Relaxed structures: R-3c InF3(11-20) on I-42d AgAlTe2(101)

2 cells of InF3(11-20) on 2 of AgAlTe2(101), with [2-201] along [11-1]; the film is strained by +1.8% and −2.7% in the plane and −0.7% along its normal. The learned potential PET-MAD placed the film on the substrate, for up to three pairs of terminations. DFT then relaxed up to 6 Å on each side of the interface, with the rest of the substrate held and the rest of the film rigid, and the same atoms of each slab alone.

The interface (16 Ag, 16 Al, 96 F, 32 In and 32 Te atoms), relaxed in r2SCAN+rVV10:
192
Lattice="-3.1689 6.7986 0 -9.5066 -6.7986 0 0 0 56" pbc="T T F"
Te -5.392 -2.876 6.648
Te -2.223 3.923 6.648
Ag -9.743 -4.374 7.466
Ag -6.574 2.425 7.466
Ag -9.886 -1.518 8.118
Ag -3.548 -1.518 8.118
Te -10.927 1.103 8.578
Te -4.589 1.103 8.578
Al -6.248 -3.535 8.995
Al -3.079 3.264 8.995
Te -7.747 -1.505 9.817
Te -4.579 5.293 9.817
Al -9.491 -6.187 10.496
Al -6.322 0.611 10.496
Te -7.912 2.606 11.068
Te -1.575 2.606 11.068
Ag -9.507 -2.064 11.899
Ag -3.169 -2.064 11.899
Te -11.22 0.005 12.6
Te -4.882 0.005 12.6
Ag -9.507 2.074 13.301
Ag -3.169 2.074 13.301
Te -7.922 -2.596 14.116
Te -4.753 4.203 14.116
Al -6.338 -0.587 14.703
Al -3.169 6.212 14.703
Te -7.794 1.482 15.404
Te -1.456 1.482 15.404
Al -9.507 -3.247 16.105
Al -6.338 3.551 16.105
Te -11.091 -1.238 16.692
Te -4.753 -1.238 16.692
Ag -9.507 0.89 17.506
Ag -3.169 0.89 17.506
Te -8.051 -3.839 18.207
Te -4.882 2.959 18.207
Ag -6.338 -1.77 18.908
Ag -3.169 5.028 18.908
Te -7.922 0.359 19.723
Te -1.584 0.359 19.723
Al -9.507 -4.431 20.31
Al -6.338 2.368 20.31
Te -10.963 -2.362 21.011
Te -4.625 -2.362 21.011
Al -9.507 -0.293 21.712
Al -3.169 -0.293 21.712
Te -7.922 -5.083 22.299
Te -4.753 1.716 22.299
Ag -3.288 3.928 23.011
Ag -6.404 -2.902 23.087
Te -1.628 -0.708 23.792
Te -8.131 -0.885 23.87
Ag -6.257 1.037 24.555
Ag -9.36 -5.41 24.722
Te -7.822 3.274 25.166
Te -1.736 3.357 25.201
Al -3.073 -1.551 25.787
Al -9.634 -1.516 25.959
Te -4.538 0.429 26.669
Te -10.783 0.771 26.872
Al -6.156 -3.838 27.251
Al -3.046 2.635 27.516
Te -4.616 4.808 27.776
Te -7.899 -1.994 27.888
F -1.551 3.213 28.129
F -5.19 -3.573 28.649
F -6.25 1.804 28.855
F -3.417 1.894 29.071
F -9.899 -5.436 29.278
F -10.755 -1.409 29.266
In -4.942 0.388 29.597
In -6.37 3.7 29.682
In -9.692 -3.237 29.778
In -11.293 0.477 29.84
F -4.073 -1.332 30.292
F -6.648 -0.289 30.572
F -9.35 0.865 30.553
F -8.233 -4.415 30.772
F -1.906 3.25 30.878
F -4.685 4.126 30.885
F -9.072 -1.907 31.322
F -7.127 2.65 31.287
F -6.291 -2.887 31.409
F -4.442 1.367 31.379
F -12.012 -0.562 31.486
F -1.923 0.29 31.478
In -8.943 2.089 32.207
In -7.335 -1.328 32.262
In -2.682 2.027 32.332
In -4.2 5.457 32.399
F -8.086 0.408 33.063
F -7.499 -5.34 33.202
F -2.86 -1.883 33.218
F -5.551 -0.821 33.206
F -3.392 3.744 33.24
F -10.346 -4.298 33.252
F -5.165 -3.645 33.897
F -7.958 -2.519 33.867
F -10.538 -1.382 33.957
F -0.474 -0.214 34.028
F -3.174 0.862 33.962
F -5.725 2.044 33.958
In -9.731 -3.077 34.826
In -11.315 0.323 34.826
In -4.978 0.322 34.826
In -6.562 3.722 34.826
F -8.937 -4.775 35.693
F -4.184 -1.375 35.693
F -6.785 -0.224 35.713
F -9.505 0.866 35.711
F -2.032 3.176 35.713
F -4.751 4.266 35.711
F -6.559 -3.075 36.483
F -9.164 -1.92 36.463
F -11.883 -0.834 36.463
F -1.806 0.325 36.483
F -4.411 1.48 36.463
F -7.13 2.565 36.463
In -8.939 2.022 37.35
In -4.186 5.421 37.35
In -7.354 -1.377 37.35
In -2.601 2.022 37.35
F -7.578 -5.323 38.237
F -10.297 -4.233 38.235
F -2.824 -1.923 38.237
F -5.543 -0.834 38.235
F -8.145 0.324 38.217
F -3.391 3.723 38.217
F -5.203 -3.619 38.987
F -7.922 -2.534 38.987
F -10.52 -1.375 39.008
F -0.45 -0.22 38.987
F -3.169 0.866 38.987
F -5.767 2.025 39.008
In -9.731 -3.077 39.874
In -11.315 0.323 39.875
In -4.978 0.322 39.874
In -6.562 3.722 39.875
F -8.937 -4.775 40.741
F -4.184 -1.375 40.741
F -6.785 -0.224 40.761
F -9.505 0.866 40.759
F -2.032 3.176 40.761
F -4.751 4.266 40.759
F -6.559 -3.075 41.532
F -9.164 -1.92 41.511
F -11.883 -0.834 41.512
F -1.806 0.325 41.532
F -4.411 1.48 41.511
F -7.13 2.565 41.512
In -7.354 -1.377 42.399
In -8.939 2.022 42.398
In -2.601 2.022 42.399
In -4.186 5.421 42.398
F -7.588 -5.388 43.21
F -2.835 -1.988 43.21
F -8.145 0.324 43.265
F -3.391 3.723 43.265
F -10.403 -4.241 43.471
F -5.65 -0.842 43.471
F -5.195 -3.646 44.027
F -7.947 -2.589 43.995
F -10.562 -1.574 44.045
F -0.441 -0.246 44.027
F -3.194 0.81 43.995
F -5.808 1.825 44.045
In -11.203 0.208 44.807
In -6.45 3.607 44.807
In -9.626 -3.142 45.094
In -4.872 0.258 45.094
F -9.13 -5.055 45.688
F -4.377 -1.656 45.688
F -9.573 1.205 45.653
F -4.819 4.605 45.653
F -9.328 -1.418 46.323
F -6.537 -0.219 46.336
F -4.574 1.981 46.323
F -1.784 3.181 46.336
F -7.551 -3.204 46.519
F -11.864 -0.727 46.547
F -2.797 0.196 46.519
F -7.111 2.672 46.547
In -9.046 2.496 47.173
In -4.293 5.895 47.173
In -7.705 -1.223 47.677
In -2.951 2.176 47.677
F -8.499 0.761 48.112
F -3.746 4.16 48.112
F -5.884 -2.556 48.278
F -1.131 0.844 48.278
F -8.584 -1.871 49.28
F -3.831 1.528 49.28

The strained slab of R-3c InF3(11-20) alone (96 F and 32 In atoms), relaxed in r2SCAN+rVV10:
128
Lattice="-3.1689 6.7986 0 -9.5066 -6.7986 0 0 0 34.56" pbc="T T F"
F -8.212 -2.645 6.918
F -3.454 0.759 6.923
F -9.451 -5.238 7.175
F -4.695 -1.835 7.174
F -10.763 -1.247 7.523
F -6.009 2.154 7.524
In -9.651 -3.115 8.12
In -4.896 0.286 8.121
In -11.39 0.506 8.387
In -6.636 3.907 8.388
F -6.67 -0.243 8.99
F -9.479 1.037 8.991
F -1.918 3.156 8.99
F -4.724 4.437 8.992
F -8.648 -4.514 9.416
F -3.895 -1.113 9.418
F -9.13 -1.798 9.703
F -4.378 1.602 9.706
F -6.398 -2.94 9.809
F -1.645 0.459 9.81
F -11.938 -0.739 9.92
F -7.186 2.661 9.919
In -7.375 -1.321 10.654
In -9.017 2.102 10.744
In -2.621 2.079 10.655
In -4.263 5.502 10.745
F -8.173 0.378 11.501
F -3.419 3.777 11.502
F -7.58 -5.335 11.659
F -10.377 -4.224 11.658
F -2.826 -1.935 11.659
F -5.624 -0.825 11.658
F -7.984 -2.54 12.254
F -3.229 0.859 12.255
F -5.218 -3.62 12.407
F -10.527 -1.388 12.413
F -0.465 -0.22 12.407
F -5.774 2.012 12.413
In -9.734 -3.093 13.27
In -11.318 0.307 13.271
In -4.981 0.306 13.27
In -6.564 3.706 13.271
F -8.94 -4.79 14.138
F -4.186 -1.391 14.138
F -6.788 -0.239 14.157
F -9.507 0.851 14.156
F -2.035 3.16 14.157
F -4.754 4.25 14.156
F -6.562 -3.09 14.928
F -9.167 -1.935 14.907
F -11.886 -0.85 14.908
F -1.808 0.309 14.928
F -4.413 1.464 14.907
F -7.133 2.55 14.908
In -7.357 -1.393 15.795
In -8.942 2.006 15.795
In -2.603 2.007 15.795
In -4.188 5.405 15.795
F -7.58 -5.338 16.682
F -10.299 -4.248 16.68
F -2.827 -1.939 16.682
F -5.546 -0.849 16.68
F -8.147 0.309 16.662
F -3.394 3.708 16.662
F -5.206 -3.635 17.432
F -7.925 -2.549 17.432
F -0.452 -0.235 17.432
F -3.172 0.85 17.432
F -10.523 -1.39 17.452
F -5.77 2.009 17.452
In -9.734 -3.093 18.319
In -11.318 0.307 18.319
In -4.981 0.306 18.319
In -6.564 3.706 18.319
F -8.94 -4.79 19.186
F -4.186 -1.391 19.186
F -6.788 -0.239 19.206
F -9.507 0.851 19.204
F -2.035 3.16 19.206
F -4.754 4.25 19.204
F -6.562 -3.09 19.977
F -9.167 -1.935 19.956
F -11.886 -0.85 19.956
F -1.808 0.309 19.977
F -4.413 1.464 19.956
F -7.133 2.55 19.956
In -7.357 -1.393 20.844
In -8.942 2.006 20.843
In -2.603 2.007 20.844
In -4.188 5.405 20.843
F -7.591 -5.403 21.655
F -2.838 -2.004 21.655
F -8.147 0.309 21.71
F -3.394 3.708 21.71
F -10.406 -4.256 21.915
F -5.652 -0.857 21.915
F -7.95 -2.605 22.44
F -3.196 0.795 22.44
F -5.197 -3.661 22.472
F -10.564 -1.59 22.49
F -0.444 -0.262 22.472
F -5.811 1.809 22.49
In -11.206 0.193 23.252
In -6.452 3.592 23.252
In -9.628 -3.157 23.538
In -4.875 0.242 23.538
F -9.133 -5.071 24.133
F -4.38 -1.672 24.133
F -9.576 1.19 24.098
F -4.822 4.589 24.098
F -9.33 -1.434 24.768
F -6.54 -0.234 24.781
F -4.577 1.965 24.768
F -1.787 3.165 24.781
F -7.553 -3.219 24.964
F -11.867 -0.742 24.992
F -2.8 0.18 24.964
F -7.113 2.657 24.992
In -9.049 2.48 25.618
In -4.295 5.88 25.618
In -7.707 -1.239 26.122
In -2.954 2.16 26.122
F -8.502 0.745 26.557
F -3.748 4.145 26.557
F -5.887 -2.571 26.723
F -1.134 0.828 26.723
F -8.587 -1.887 27.725
F -3.833 1.513 27.725

The interface (16 Ag, 16 Al, 96 F, 32 In and 32 Te atoms), relaxed in r2SCAN+rVV10:
192
Lattice="-3.1689 6.7986 0 -9.5066 -6.7986 0 0 0 56" pbc="T T F"
Te -11.02 1.178 6.599
Te -4.682 1.178 6.599
Te -7.873 -1.415 7.557
Te -4.704 5.383 7.557
Al -6.754 -3.708 7.851
Al -3.585 3.091 7.851
Al -9.503 -6.289 8.476
Al -6.334 0.51 8.476
Te -7.792 2.64 9.205
Te -1.454 2.64 9.205
Ag -9.36 -1.937 9.853
Ag -3.022 -1.937 9.853
Te -11.242 -0.021 10.625
Te -4.904 -0.021 10.625
Ag -9.527 2.061 11.304
Ag -3.189 2.061 11.304
Te -7.922 -2.596 12.147
Te -4.753 4.203 12.147
Al -6.338 -0.587 12.734
Al -3.169 6.212 12.734
Te -7.794 1.482 13.435
Te -1.456 1.482 13.435
Al -9.507 -3.247 14.136
Al -6.338 3.551 14.136
Te -11.091 -1.238 14.723
Te -4.753 -1.238 14.723
Ag -9.507 0.89 15.538
Ag -3.169 0.89 15.538
Te -8.051 -3.839 16.238
Te -4.882 2.959 16.238
Ag -6.338 -1.77 16.939
Ag -3.169 5.028 16.939
Te -7.922 0.359 17.754
Te -1.584 0.359 17.754
Al -9.507 -4.431 18.341
Al -6.338 2.368 18.341
Te -10.963 -2.362 19.042
Te -4.625 -2.362 19.042
Al -9.507 -0.293 19.743
Al -3.169 -0.293 19.743
Te -7.922 -5.083 20.33
Te -4.753 1.716 20.33
Ag -6.338 -2.954 21.145
Ag -3.169 3.845 21.145
Te -8.051 -0.885 21.846
Te -1.713 -0.885 21.846
Ag -9.507 -5.615 22.547
Ag -6.338 1.184 22.547
Te -7.923 3.308 23.406
Te -1.556 3.328 23.373
Al -3.135 -1.503 23.948
Al -9.454 -1.481 23.978
Te -4.563 0.615 24.632
Te -10.86 0.659 24.676
Al -3.069 2.644 25.432
Al -6.233 -4.09 25.522
Te -4.613 4.744 25.86
Te -7.818 -2.022 25.958
Ag -9.711 -6.342 26.485
Ag -6.382 0.452 26.66
Ag -9.883 -3.466 26.802
Ag -6.737 3.533 26.884
Te -2.266 1.714 27.776
Te -8.462 1.766 27.86
F -5.391 -1.414 27.951
F -2.72 5.749 28.219
F -8.184 -5.218 28.831
F -3.029 -1.841 29.134
F -5.378 1.104 29.123
F -9.959 -2.184 29.165
In -4.818 -0.844 29.81
In -11.191 -0.493 29.815
In -6.458 2.868 29.784
In -9.71 -4.166 29.852
F -9.396 0.012 30.647
F -6.715 -1.191 30.681
F -4.656 3.229 30.716
F -9.28 -5.995 30.886
F -4.606 -2.683 30.857
F -1.976 2.262 30.901
F -11.763 -1.867 31.289
F -7.007 1.557 31.339
F -8.921 -3.075 31.426
F -4.101 0.286 31.384
F -6.573 -4.252 31.492
F -1.719 -0.865 31.532
In -7.124 -2.441 32.304
In -3.93 4.294 32.348
In -2.361 0.886 32.397
In -8.712 0.986 32.365
F -7.972 -0.751 33.162
F -3.24 2.579 33.245
F -10.121 -5.311 33.333
F -5.389 -1.848 33.281
F -10.515 0.427 33.261
F -5.761 3.827 33.264
F -3.375 5.518 33.939
F -7.754 -3.519 33.985
F -10.363 -2.412 34.024
F -2.97 -0.193 34.047
F -5.607 0.989 34.023
F -8.158 2.18 33.963
In -9.539 -4.093 34.894
In -11.123 -0.693 34.895
In -4.785 -0.694 34.894
In -6.369 2.706 34.895
F -8.745 -5.791 35.761
F -3.991 -2.391 35.761
F -6.593 -1.24 35.781
F -9.312 -0.15 35.78
F -1.839 2.16 35.781
F -4.559 3.25 35.78
F -8.972 -2.935 36.531
F -11.691 -1.85 36.532
F -4.218 0.464 36.531
F -6.938 1.55 36.532
F -6.367 -4.09 36.552
F -1.613 -0.691 36.552
In -7.162 -2.393 37.419
In -8.747 1.006 37.419
In -2.408 1.006 37.419
In -3.993 4.405 37.419
F -10.104 -5.249 38.304
F -5.351 -1.849 38.304
F -7.952 -0.692 38.286
F -10.554 0.46 38.306
F -3.199 2.708 38.286
F -5.801 3.859 38.306
F -7.73 -3.55 39.056
F -10.328 -2.391 39.076
F -2.977 -0.15 39.056
F -5.574 1.009 39.076
F -8.18 2.163 39.056
F -3.426 5.563 39.056
In -9.539 -4.093 39.943
In -11.123 -0.693 39.943
In -4.785 -0.694 39.943
In -6.369 2.706 39.943
F -8.745 -5.791 40.81
F -3.991 -2.391 40.81
F -6.593 -1.24 40.83
F -9.312 -0.15 40.828
F -1.839 2.16 40.83
F -4.559 3.25 40.828
F -6.367 -4.09 41.6
F -8.972 -2.935 41.58
F -11.691 -1.85 41.58
F -1.613 -0.691 41.6
F -4.218 0.464 41.58
F -6.938 1.55 41.58
In -7.162 -2.393 42.468
In -8.747 1.006 42.467
In -2.408 1.006 42.468
In -3.993 4.405 42.467
F -7.952 -0.692 43.334
F -10.565 0.395 43.279
F -3.199 2.708 43.334
F -5.812 3.794 43.279
F -10.21 -5.257 43.539
F -5.457 -1.857 43.539
F -7.755 -3.605 44.064
F -10.369 -2.59 44.114
F -3.001 -0.206 44.064
F -5.616 0.809 44.114
F -8.171 2.137 44.096
F -3.418 5.536 44.096
In -11.011 -0.808 44.876
In -6.257 2.591 44.876
In -9.433 -4.157 45.162
In -4.68 -0.758 45.162
F -9.38 0.19 45.721
F -4.627 3.589 45.721
F -8.938 -6.071 45.756
F -4.185 -2.672 45.756
F -9.135 -2.434 46.392
F -6.345 -1.234 46.405
F -4.382 0.965 46.392
F -1.592 2.165 46.405
F -7.358 -4.219 46.588
F -11.672 -1.743 46.616
F -2.605 -0.82 46.588
F -6.918 1.656 46.616
In -8.854 1.48 47.242
In -4.1 4.879 47.242
In -7.512 -2.239 47.746
In -2.759 1.16 47.746
F -8.307 -0.255 48.181
F -3.553 3.145 48.181
F -5.692 -3.571 48.346
F -0.939 -0.172 48.346
F -8.392 -2.887 49.349
F -3.638 0.513 49.349
